Relaxed surfaces of Pd3GeSn2 (Pnma)

Miller indices refer to the conventional cell with roughly a = 6.1 Å, b = 3.8 Å, c = 19.2 Å. A slab's termination, or an adsorbate's site, needn't be the most stable one. Unless it was free, the lattice is the bulk crystal's, which may come from another functional.

A (001) slab (4 Ge, 12 Pd and 8 Sn atoms), relaxed in RPBE:
24
Lattice="3.8385 0 0 0 6.1689 0 0 0 32.8743" pbc="T T F"
Sn 0.96 0.917 7.181
Pd 2.879 2.732 8.109
Pd 2.879 6.13 8.892
Sn 0.96 4.206 9.238
Ge 2.879 1.846 10.574
Pd 0.96 0.002 11.195
Pd 0.96 3.158 11.863
Ge 2.879 4.951 12.524
Sn 0.96 1.173 13.686
Pd 2.879 3.113 14.311
Pd 2.879 6.104 15.137
Sn 0.96 4.265 15.886
Sn 2.879 1.904 16.988
Pd 0.96 0.065 17.737
Pd 0.96 3.056 18.563
Sn 2.879 4.995 19.188
Ge 0.96 1.218 20.35
Pd 2.879 3.011 21.011
Pd 2.879 6.166 21.679
Ge 0.96 4.323 22.3
Sn 2.879 1.963 23.636
Pd 0.96 0.039 23.982
Pd 0.96 3.437 24.765
Sn 2.879 5.252 25.693

A (001) slab with H added as an adsorbate (8 Ge, 1 H, 24 Pd and 16 Sn atoms), relaxed in RPBE with the first 24 atoms held:
49
Lattice="3.8385 6.1689 0 -3.8385 6.1689 0 0 0 32.8743" pbc="T T F"
Sn -2.879 7.086 5.931
Sn 0.96 7.086 5.931
Pd -0.96 2.732 6.859
Pd -0.96 8.901 6.859
Pd -0.96 6.13 7.642
Pd 2.879 6.13 7.642
Sn 0.96 4.206 7.988
Sn 0.96 10.374 7.988
Ge -0.96 1.846 9.324
Ge -0.96 8.015 9.324
Pd -2.879 6.171 9.945
Pd 0.96 6.171 9.945
Pd 0.96 3.158 10.613
Pd 0.96 9.327 10.613
Ge -0.96 4.951 11.274
Ge 2.879 4.951 11.274
Sn -2.879 7.342 12.436
Sn 0.96 7.342 12.436
Pd -0.96 3.113 13.061
Pd -0.96 9.282 13.061
Pd -0.96 6.104 13.887
Pd 2.879 6.104 13.887
Sn 0.96 4.265 14.636
Sn 0.96 10.434 14.636
Sn -0.96 1.906 15.749
Sn -0.96 8.07 15.737
Pd -2.884 6.231 16.486
Pd 0.964 6.23 16.487
Pd 0.974 3.047 17.332
Pd 0.944 9.216 17.332
Sn -0.961 4.981 17.921
Sn 2.879 4.996 17.962
Ge -2.877 7.374 19.107
Ge 0.957 7.372 19.106
Pd -0.963 3.017 19.759
Pd -0.959 9.178 19.809
Pd -0.96 6.095 20.437
Pd 2.88 6.219 20.419
Ge 0.95 4.305 21.056
Ge 0.966 10.481 21.059
Sn -0.962 2.051 22.444
Sn -0.956 7.987 22.36
Pd -2.928 6.196 22.766
Pd 1.009 6.188 22.76
Pd 1.13 3.39 23.549
Pd 0.789 9.567 23.55
Sn -0.958 5.053 24.347
Sn 2.877 5.266 24.48
H 2.869 5.878 26.121

A (001) slab with H added as an adsorbate (8 Ge, 1 H, 24 Pd and 16 Sn atoms), relaxed in RPBE with the first 24 atoms held:
49
Lattice="3.8385 6.1689 0 -3.8385 6.1689 0 0 0 32.8743" pbc="T T F"
Sn -2.879 7.086 5.931
Sn 0.96 7.086 5.931
Pd -0.96 2.732 6.859
Pd -0.96 8.901 6.859
Pd -0.96 6.13 7.642
Pd 2.879 6.13 7.642
Sn 0.96 4.206 7.988
Sn 0.96 10.374 7.988
Ge -0.96 1.846 9.324
Ge -0.96 8.015 9.324
Pd -2.879 6.171 9.945
Pd 0.96 6.171 9.945
Pd 0.96 3.158 10.613
Pd 0.96 9.327 10.613
Ge -0.96 4.951 11.274
Ge 2.879 4.951 11.274
Sn -2.879 7.342 12.436
Sn 0.96 7.342 12.436
Pd -0.96 3.113 13.061
Pd -0.96 9.282 13.061
Pd -0.96 6.104 13.887
Pd 2.879 6.104 13.887
Sn 0.96 4.265 14.636
Sn 0.96 10.434 14.636
Sn -0.966 1.898 15.749
Sn -0.96 8.068 15.739
Pd -2.879 6.229 16.495
Pd 0.955 6.221 16.5
Pd 0.963 3.051 17.316
Pd 0.948 9.212 17.324
Sn -0.967 4.97 17.933
Sn 2.88 4.994 17.971
Ge -2.873 7.403 19.118
Ge 0.951 7.371 19.121
Pd -1.003 3.026 19.787
Pd -0.959 9.133 19.758
Pd 2.91 6.254 20.419
Pd -0.974 6.045 20.456
Ge 1.008 4.295 21.112
Ge 0.887 10.483 21.071
Sn -0.987 7.91 22.373
Sn -0.878 2.131 22.455
Pd -3.068 6.148 22.826
Pd 1.15 6.233 22.751
Pd 0.771 9.561 23.477
Pd 1.261 3.419 23.655
Sn -0.913 5.076 24.203
Sn 2.787 5.409 24.855
H 2.101 3.452 25.159

A (001) slab with CO added as an adsorbate (1 C, 8 Ge, 1 O, 24 Pd and 16 Sn atoms), relaxed in RPBE with the first 24 atoms held:
50
Lattice="3.8385 6.1689 0 -3.8385 6.1689 0 0 0 32.8743" pbc="T T F"
Sn -2.879 7.086 5.931
Sn 0.96 7.086 5.931
Pd -0.96 2.732 6.859
Pd -0.96 8.901 6.859
Pd -0.96 6.13 7.642
Pd 2.879 6.13 7.642
Sn 0.96 4.206 7.988
Sn 0.96 10.374 7.988
Ge -0.96 1.846 9.324
Ge -0.96 8.015 9.324
Pd -2.879 6.171 9.945
Pd 0.96 6.171 9.945
Pd 0.96 3.158 10.613
Pd 0.96 9.327 10.613
Ge -0.96 4.951 11.274
Ge 2.879 4.951 11.274
Sn -2.879 7.342 12.436
Sn 0.96 7.342 12.436
Pd -0.96 3.113 13.061
Pd -0.96 9.282 13.061
Pd -0.96 6.104 13.887
Pd 2.879 6.104 13.887
Sn 0.96 4.265 14.636
Sn 0.96 10.434 14.636
Sn -0.953 1.911 15.739
Sn -0.95 8.08 15.739
Pd -2.87 6.243 16.473
Pd 0.968 6.234 16.484
Pd 0.97 3.075 17.316
Pd 0.969 9.244 17.309
Sn -0.955 5.017 17.944
Sn 2.892 5.018 17.945
Ge -2.862 7.409 19.1
Ge 0.976 7.426 19.124
Pd -0.94 3.034 19.76
Pd -0.948 9.202 19.759
Pd -0.959 6.205 20.417
Pd 2.916 6.206 20.417
Ge 0.977 4.354 21.019
Ge 0.977 10.443 21.182
Sn -0.942 2.031 22.387
Sn -0.936 8.198 22.386
Pd 0.981 6.266 22.645
Pd -2.859 6.229 22.738
Pd 0.983 3.528 23.485
Pd 0.979 9.586 23.812
Sn -0.911 5.404 24.452
Sn 2.871 5.406 24.455
C 0.98 9.012 25.69
O 0.981 8.674 26.794

A (001) slab (8 Ge, 24 Pd and 16 Sn atoms), relaxed in RPBE with the first 24 atoms held:
48
Lattice="3.8385 6.1689 0 -3.8385 6.1689 0 0 0 32.8743" pbc="T T F"
Sn -2.879 7.086 5.931
Sn 0.96 7.086 5.931
Pd -0.96 2.732 6.859
Pd -0.96 8.901 6.859
Pd -0.96 6.13 7.642
Pd 2.879 6.13 7.642
Sn 0.96 4.206 7.988
Sn 0.96 10.374 7.988
Ge -0.96 1.846 9.324
Ge -0.96 8.015 9.324
Pd -2.879 6.171 9.945
Pd 0.96 6.171 9.945
Pd 0.96 3.158 10.613
Pd 0.96 9.327 10.613
Ge -0.96 4.951 11.274
Ge 2.879 4.951 11.274
Sn -2.879 7.342 12.436
Sn 0.96 7.342 12.436
Pd -0.96 3.113 13.061
Pd -0.96 9.282 13.061
Pd -0.96 6.104 13.887
Pd 2.879 6.104 13.887
Sn 0.96 4.265 14.636
Sn 0.96 10.434 14.636
Sn -0.957 1.903 15.74
Sn -0.957 8.072 15.74
Pd -2.876 6.23 16.495
Pd 0.962 6.23 16.494
Pd 0.963 3.051 17.318
Pd 0.963 9.222 17.318
Sn -0.955 4.988 17.949
Sn 2.881 4.989 17.95
Ge -2.873 7.387 19.112
Ge 0.965 7.393 19.117
Pd -0.953 3.007 19.779
Pd -0.955 9.175 19.779
Pd -0.955 6.153 20.442
Pd 2.883 6.157 20.441
Ge 0.967 4.324 21.071
Ge 0.964 10.489 21.069
Sn -0.95 1.947 22.408
Sn -0.959 8.109 22.407
Pd -2.877 6.192 22.76
Pd 0.968 6.198 22.764
Pd 0.969 3.428 23.522
Pd 0.961 9.589 23.51
Sn -0.956 5.231 24.473
Sn 2.886 5.235 24.482
